Relaxed crystal structures

LiTaSiO5 (P21/c), relaxed in r2SCAN+rVV10:
{"group": "P2_1/c", "cell": {"a": 7.437, "b": 7.854, "c": 7.453, "beta": 119.51}, "sites": [["Li", "4e", 0.751, 0.0666, 0.3081], ["Ta", "4e", 0.7484, 0.7607, 0.0082], ["Si", "4e", 0.7495, 0.1112, 0.7411], ["O", "4e", 0.7512, 0.8281, 0.2533], ["O", "4e", 0.7562, 0.9928, 0.5661], ["O", "4e", 0.7377, 0.9897, 0.9114], ["O", "4e", 0.9446, 0.2406, 0.8514], ["O", "4e", 0.5574, 0.2444, 0.6473]]}

K2Sn2Si2O7 (P-3m1), relaxed in r2SCAN+rVV10:
{"group": "P-3m1", "cell": {"a": 5.536, "c": 7.503}, "sites": [["K", "2d", "1/3", "2/3", 0.4066], ["Sn", "2d", "1/3", "2/3", 0.8808], ["Si", "2c", 0, 0, 0.2186], ["O", "1a", 0, 0, 0], ["O", "6i", 0.1609, 0.8391, 0.7134]]}

K2Ge2Si2O7 (P-3m1), relaxed in r2SCAN+rVV10:
{"group": "P-3m1", "cell": {"a": 5.368, "c": 7.553}, "sites": [["K", "2d", "1/3", "2/3", 0.4022], ["Ge", "2d", "1/3", "2/3", 0.8601], ["Si", "2c", 0, 0, 0.2139], ["O", "1a", 0, 0, 0], ["O", "6i", 0.1656, 0.8344, 0.7158]]}

Rb2Ge2Si2O7 (P-3m1), relaxed in r2SCAN+rVV10:
{"group": "P-3m1", "cell": {"a": 5.402, "c": 7.956}, "sites": [["Rb", "2d", "1/3", "2/3", 0.4054], ["Ge", "2d", "1/3", "2/3", 0.8649], ["Si", "2c", 0, 0, 0.2029], ["O", "1a", 0, 0, 0], ["O", "6i", 0.1646, 0.8354, 0.7296]]}

Sb2Si2O7 (P-3m1), relaxed in r2SCAN+rVV10:
{"group": "P-3m1", "cell": {"a": 5.515, "c": 7.214}, "sites": [["Sb", "2d", "1/3", "2/3", 0.1584], ["Si", "2c", 0, 0, 0.2276], ["O", "1a", 0, 0, 0], ["O", "6i", 0.1607, 0.8393, 0.2984]]}

Na2Ge2Si2O7 (P-3), relaxed in r2SCAN+rVV10:
{"group": "P-3", "cell": {"a": 5.218, "c": 7.115}, "sites": [["Na", "2d", "1/3", "2/3", 0.5766], ["Ge", "2d", "1/3", "2/3", 0.144], ["Si", "2c", 0, 0, 0.2281], ["O", "1a", 0, 0, 0], ["O", "6g", 0.233, 0.333, 0.3005]]}

Rb2Ge2Si2O7 (P-31m), relaxed in r2SCAN+rVV10:
{"group": "P-31m", "cell": {"a": 9.38, "c": 7.959}, "sites": [["Rb", "6k", 0.3368, 0, 0.4038], ["Ge", "6k", 0.662, 0, 0.1266], ["Si", "4h", "1/3", "2/3", 0.2025], ["Si", "2e", 0, 0, 0.2939], ["O", "2c", "1/3", "2/3", 0], ["O", "1b", 0, 0, 0.5], ["O", "6k", 0.8331, 0, 0.247], ["O", "12l", 0.333, 0.5017, 0.2687]]}

Rb2Ge2Si2O7 (R-3m), relaxed in r2SCAN+rVV10:
{"group": "R-3m", "cell": {"a": 5.402, "c": 24.892}, "sites": [["Rb", "6c", 0, 0, 0.203], ["Ge", "6c", 0, 0, 0.379], ["Si", "6c", 0, 0, 0.0646], ["O", "3a", 0, 0, 0], ["O", "18h", 0.1631, 0.8369, 0.0876]]}
